Relaxed structures: Pnma Ni3B(010) on P63mc BeO(10-10)

1 cell of Ni3B(010) on 2 of BeO(10-10), with [001] along [0001]; the film is strained by +4.6% and +0.9% in the plane and −2.6% along its normal. The learned potential PET-MAD placed the film on the substrate, for up to three pairs of terminations. DFT then relaxed up to 6 Å on each side of the interface, with the rest of the substrate held and the rest of the film rigid, and the same atoms of each slab alone.

The strained slab of Pnma Ni3B(010) alone (8 B and 24 Ni atoms), relaxed in r2SCAN+rVV10:
32
Lattice="0 4.3662 0 -5.3774 0 0 0 0 25.6" pbc="T T F"
Ni -1.3 0.661 6.938
Ni -3.986 4.202 6.938
B -2.908 1.073 8.043
Ni -4.784 1.939 8.008
Ni -2.093 2.925 8.008
B -0.219 3.792 8.043
Ni -1.293 0.687 9.27
Ni -3.983 4.178 9.271
Ni -3.202 1.991 10.004
Ni -0.514 2.873 10.004
Ni -5.088 0.799 11.225
B -1.603 1.601 11.215
B -4.292 3.263 11.214
Ni -2.4 4.067 11.222
Ni -3.207 1.994 12.412
Ni -0.521 2.874 12.413
Ni -1.292 0.685 13.19
Ni -3.975 4.17 13.189
B -2.896 1.083 14.386
Ni -4.781 1.881 14.37
Ni -2.087 2.974 14.372
B -0.205 3.779 14.386
Ni -1.292 0.686 15.594
Ni -3.98 4.17 15.593
Ni -3.212 1.985 16.319
Ni -0.524 2.872 16.321
B -1.6 1.608 17.536
B -4.292 3.243 17.539
Ni -5.102 0.743 17.597
Ni -2.418 4.114 17.597
Ni -3.203 2.018 18.648
Ni -0.522 2.84 18.648

The interface (8 B, 28 Be, 24 Ni and 28 O atoms), relaxed in r2SCAN+rVV10:
88
Lattice="0 4.3662 0 -5.3774 0 0 0 0 40.96" pbc="T T F"
O -2.69 2.743 6.573
O -0.001 2.743 6.573
Be -2.69 4.226 6.796
Be -0.002 4.226 6.796
Be -4.034 2.197 7.207
Be -1.345 2.197 7.207
O -4.035 0.538 7.273
O -1.346 0.538 7.273
O -4.034 2.722 8.866
O -1.345 2.722 8.866
Be -4.033 4.351 8.897
Be -1.344 4.351 8.897
O -2.689 0.537 9.624
O 0 0.537 9.624
Be -2.689 2.193 9.617
Be -0.001 2.193 9.617
Be -2.689 0 11.179
Be 0 0 11.179
O -2.689 2.716 11.179
O 0 2.716 11.179
O -4.033 0.533 11.955
O -1.344 0.533 11.955
Be -4.033 2.183 11.955
Be -1.344 2.183 11.955
Be -4.033 0 13.507
Be -1.344 0 13.507
O -4.033 2.716 13.507
O -1.344 2.716 13.507
O -2.689 0.533 14.283
O 0 0.533 14.283
Be -2.689 2.183 14.283
Be 0 2.183 14.283
Be -2.689 0 15.836
Be 0 0 15.836
O -2.689 2.716 15.836
O 0 2.716 15.836
O -4.033 0.533 16.612
O -1.344 0.533 16.612
Be -4.033 2.183 16.612
Be -1.344 2.183 16.612
Be -4.033 0.003 18.164
Be -1.343 0.003 18.163
O -4.033 2.716 18.172
O -1.344 2.717 18.168
O -2.687 0.535 18.926
O -0.001 0.534 18.927
Be -2.685 2.178 18.934
Be -0.004 2.177 18.935
Be -2.683 0.007 20.501
Be -0.003 0.005 20.506
O -2.686 2.732 20.512
O -0.006 2.73 20.516
O -4.032 0.584 21.167
O -1.341 0.559 21.197
Be -4.032 2.158 21.186
Be -1.347 2.149 21.256
Ni -4.034 0.654 23.081
Ni -1.408 4.333 23.051
Ni -2.149 2.127 23.736
Ni -4.862 2.872 23.718
B -3.743 1.684 24.917
B -1.052 3.335 24.91
Ni -0.236 0.847 24.964
Ni -2.932 4.15 24.981
Ni -4.832 2.938 26.145
Ni -2.141 2.062 26.152
Ni -4.047 0.761 26.923
Ni -1.348 4.243 26.924
B -2.438 1.148 28.12
Ni -0.556 1.964 28.12
Ni -3.24 3.045 28.12
B -5.12 3.846 28.121
Ni -4.039 0.757 29.325
Ni -1.348 4.242 29.324
Ni -2.116 2.052 30.101
Ni -4.81 2.933 30.102
Ni -0.218 0.839 31.333
B -3.726 1.649 31.287
B -1.04 3.344 31.287
Ni -2.912 4.149 31.331
Ni -2.126 2.042 32.464
Ni -4.818 2.947 32.463
Ni -4.063 0.785 33.425
Ni -1.376 4.205 33.426
B -2.404 1.236 34.297
B -5.095 3.754 34.297
Ni -0.587 1.978 34.421
Ni -3.278 3.009 34.422

The strained slab of Pnma Ni3B(010) alone (8 B and 24 Ni atoms), relaxed in r2SCAN+rVV10:
32
Lattice="0 4.3662 0 -5.3774 0 0 0 0 25.6" pbc="T T F"
Ni -4.043 0.73 7.145
Ni -1.356 4.3 7.146
Ni -2.135 2.101 7.726
Ni -4.824 2.929 7.726
B -3.727 1.695 8.928
B -1.039 3.335 8.928
Ni -0.252 0.905 8.98
Ni -2.941 4.124 8.982
Ni -2.136 2.064 10.158
Ni -4.824 2.964 10.157
Ni -4.046 0.777 10.927
Ni -1.353 4.253 10.927
B -2.44 1.161 12.123
Ni -0.557 1.976 12.123
Ni -3.241 3.058 12.123
B -5.121 3.858 12.124
Ni -4.04 0.769 13.328
Ni -1.349 4.254 13.327
Ni -2.117 2.064 14.104
Ni -4.811 2.945 14.105
Ni -0.219 0.851 15.336
B -3.728 1.661 15.291
B -1.042 3.356 15.29
Ni -2.913 4.162 15.334
Ni -2.128 2.054 16.467
Ni -4.819 2.959 16.466
Ni -4.064 0.797 17.429
Ni -1.377 4.217 17.429
B -2.405 1.249 18.3
B -5.096 3.767 18.3
Ni -0.588 1.99 18.424
Ni -3.279 3.022 18.425

The interface (8 B, 28 Be, 24 Ni and 28 O atoms), relaxed in r2SCAN+rVV10:
88
Lattice="0 4.3662 0 -5.3774 0 0 0 0 40.96" pbc="T T F"
O -2.69 2.743 6.51
O -0.001 2.743 6.51
Be -2.69 4.226 6.733
Be -0.002 4.226 6.733
Be -4.034 2.197 7.144
Be -1.345 2.197 7.144
O -4.035 0.538 7.21
O -1.346 0.538 7.21
O -4.034 2.722 8.802
O -1.345 2.722 8.802
Be -4.033 4.351 8.833
Be -1.344 4.351 8.833
O -2.689 0.537 9.561
O 0 0.537 9.561
Be -2.689 2.193 9.554
Be -0.001 2.193 9.554
Be -2.689 0 11.115
Be 0 0 11.115
O -2.689 2.716 11.115
O 0 2.716 11.115
O -4.033 0.533 11.892
O -1.344 0.533 11.892
Be -4.033 2.183 11.892
Be -1.344 2.183 11.892
Be -4.033 0 13.444
Be -1.344 0 13.444
O -4.033 2.716 13.444
O -1.344 2.716 13.444
O -2.689 0.533 14.22
O 0 0.533 14.22
Be -2.689 2.183 14.22
Be 0 2.183 14.22
Be -2.689 0 15.772
Be 0 0 15.772
O -2.689 2.716 15.772
O 0 2.716 15.772
O -4.033 0.533 16.549
O -1.344 0.533 16.549
Be -4.033 2.183 16.549
Be -1.344 2.183 16.549
Be -4.035 0.005 18.102
Be -1.347 0.005 18.101
O -4.035 2.718 18.105
O -1.346 2.718 18.11
O -2.692 0.535 18.863
O -0.003 0.536 18.864
Be -5.375 2.176 18.862
Be -2.694 2.175 18.862
Be -2.695 0.01 20.455
Be -0.004 0.012 20.455
O -5.371 2.731 20.452
O -2.698 2.728 20.453
O -4.038 0.542 21.13
O -1.353 0.598 21.115
Be -4.033 2.113 21.141
Be -1.342 2.143 21.066
Ni -1.393 0.934 23.125
Ni -4.084 4.263 23.095
B -4.975 1.694 23.435
B -2.281 3.517 23.412
Ni -3.314 2.146 24.265
Ni -0.63 3.071 24.281
Ni -5.231 0.855 25.193
Ni -2.549 4.356 25.187
Ni -1.756 2.069 26.338
Ni -4.443 3.138 26.341
B -3.643 1.26 26.378
B -0.957 3.947 26.375
Ni -5.25 0.854 27.577
Ni -2.561 4.353 27.575
Ni -3.343 2.162 28.336
Ni -0.659 3.044 28.337
Ni -1.449 0.955 29.54
B -4.944 1.771 29.541
B -2.265 3.44 29.541
Ni -4.146 4.238 29.54
Ni -3.339 2.15 30.736
Ni -0.654 3.048 30.735
Ni -5.262 0.869 31.501
Ni -2.575 4.33 31.501
B -3.668 1.239 32.715
Ni -1.763 2.026 32.673
Ni -4.457 3.173 32.673
B -0.981 3.965 32.717
Ni -2.572 0.004 33.932
Ni -5.26 0.836 33.931
Ni -3.343 2.199 34.488
Ni -0.656 3.007 34.49

The strained slab of Pnma Ni3B(010) alone (8 B and 24 Ni atoms), relaxed in r2SCAN+rVV10:
32
Lattice="0 4.3662 0 -5.3774 0 0 0 0 25.6" pbc="T T F"
Ni -1.454 0.959 7.187
Ni -4.142 4.261 7.187
B -4.987 1.686 7.274
B -2.299 3.535 7.274
Ni -3.329 2.135 8.17
Ni -0.64 3.086 8.169
Ni -5.265 0.889 9.13
Ni -2.575 4.332 9.13
B -3.66 1.269 10.305
Ni -1.779 2.077 10.258
Ni -4.468 3.145 10.259
B -0.972 3.952 10.307
Ni -5.267 0.864 11.508
Ni -2.581 4.358 11.507
Ni -3.358 2.17 12.261
Ni -0.675 3.051 12.263
Ni -1.464 0.962 13.465
B -4.959 1.779 13.466
B -2.28 3.448 13.466
Ni -4.162 4.246 13.466
Ni -3.354 2.158 14.661
Ni -0.67 3.056 14.661
Ni -5.277 0.877 15.426
Ni -2.591 4.338 15.426
B -3.684 1.247 16.641
Ni -1.779 2.034 16.599
Ni -4.472 3.181 16.598
B -0.997 3.972 16.642
Ni -2.588 0.012 17.857
Ni -5.275 0.844 17.857
Ni -3.359 2.207 18.413
Ni -0.672 3.015 18.416
